Relaxed structures: KBa2O6I

In KBa2O6I, every I atom was replaced by Cl or Br. Each began in the structure of KBa2O6I, and the atoms and the lattice relaxed within its symmetry.

KBa2O6I (R-3), relaxed in PBEsol (VASP):
{"group": "R-3", "cell": {"a": 6.209, "c": 14.46}, "sites": [["Ba", "6c", 0, 0, 0.2535], ["I", "3b", 0, 0, 0.5], ["K", "3a", 0, 0, 0], ["O", "18f", 0.0578, 0.4574, 0.2424]]}

KBa2O6I (R-3), relaxed in GAM (VASP):
{"group": "R-3", "cell": {"a": 6.309, "c": 14.835}, "sites": [["Ba", "6c", 0, 0, 0.2537], ["I", "3b", 0, 0, 0.5], ["K", "3a", 0, 0, 0], ["O", "18f", 0.0616, 0.4595, 0.2407]]}

KBa2O6I (R-3), relaxed in WC (Quantum ESPRESSO):
{"group": "R-3", "cell": {"a": 6.217, "c": 14.518}, "sites": [["Ba", "6c", 0, 0, 0.2531], ["I", "3b", 0, 0, 0.5], ["K", "3a", 0, 0, 0], ["O", "18f", 0.0555, 0.4598, 0.2424]]}

KBa2O6Cl (started in R-3m), relaxed in PBEsol (VASP):
{"group": "Fm-3m", "cell": {"a": 8.207}, "sites": [["Ba", "8c", 0.25, 0.25, 0.25], ["Cl", "4b", 0, 0, 0.5], ["K", "4a", 0, 0, 0], ["O", "24e", 0, 0, 0.2946]]}

KBa2O6Cl (started in R-3m), relaxed in r2SCAN (VASP):
{"group": "Fm-3m", "cell": {"a": 8.267}, "sites": [["Ba", "8c", 0.25, 0.25, 0.25], ["Cl", "4b", 0, 0, 0.5], ["K", "4a", 0, 0, 0], ["O", "24e", 0, 0, 0.2958]]}

KBa2O6Br (R-3), relaxed in PBEsol (VASP) (doubtful: two programs disagree under PBEsol):
{"group": "R-3", "cell": {"a": 5.993, "c": 14.367}, "sites": [["Ba", "6c", 0, 0, 0.251], ["Br", "3b", 0, 0, 0.5], ["K", "3a", 0, 0, 0], ["O", "18f", 0.0535, 0.4888, 0.239]]}

KBa2O6Br (R-3), relaxed in r2SCAN (VASP) (doubtful: two programs disagree under PBEsol):
{"group": "R-3", "cell": {"a": 5.992, "c": 14.578}, "sites": [["Ba", "6c", 0, 0, 0.2503], ["Br", "3b", 0, 0, 0.5], ["K", "3a", 0, 0, 0], ["O", "18f", 0.052, 0.5044, 0.2377]]}

KBa2O6Br (R-3), relaxed in GAM (VASP):
{"group": "R-3", "cell": {"a": 6.124, "c": 14.679}, "sites": [["Ba", "6c", 0, 0, 0.2513], ["Br", "3b", 0, 0, 0.5], ["K", "3a", 0, 0, 0], ["O", "18f", 0.0584, 0.4871, 0.2379]]}

KBa2O6Br (R-3), relaxed in WC (Quantum ESPRESSO):
{"group": "R-3", "cell": {"a": 5.993, "c": 14.464}, "sites": [["Ba", "6c", 0, 0, 0.2507], ["Br", "3b", 0, 0, 0.5], ["K", "3a", 0, 0, 0], ["O", "18f", 0.0504, 0.4943, 0.239]]}

KBa2O6Br (R-3), held on the lattice of KBa2O6I, relaxed in HSE06 (VASP):
{"group": "R-3", "cell": {"a": 6.227, "c": 14.582}, "sites": [["Ba", "6c", 0, 0, 0.255], ["Br", "3b", 0, 0, 0.5], ["K", "3a", 0, 0, 0], ["O", "18f", 0.07, 0.4774, 0.2379]]}

KBa2O6Br (R-3), held on the lattice of KBa2O6I, relaxed in PBEsol (VASP):
{"group": "R-3", "cell": {"a": 6.209, "c": 14.46}, "sites": [["Ba", "6c", 0, 0, 0.2546], ["Br", "3b", 0, 0, 0.5], ["K", "3a", 0, 0, 0], ["O", "18f", 0.0652, 0.4751, 0.2395]]}

KBa2O6Br (R-3), held on the lattice of KBa2O6I, relaxed in r2SCAN (VASP):
{"group": "R-3", "cell": {"a": 6.209, "c": 14.603}, "sites": [["Ba", "6c", 0, 0, 0.2531], ["Br", "3b", 0, 0, 0.5], ["K", "3a", 0, 0, 0], ["O", "18f", 0.063, 0.4854, 0.2385]]}
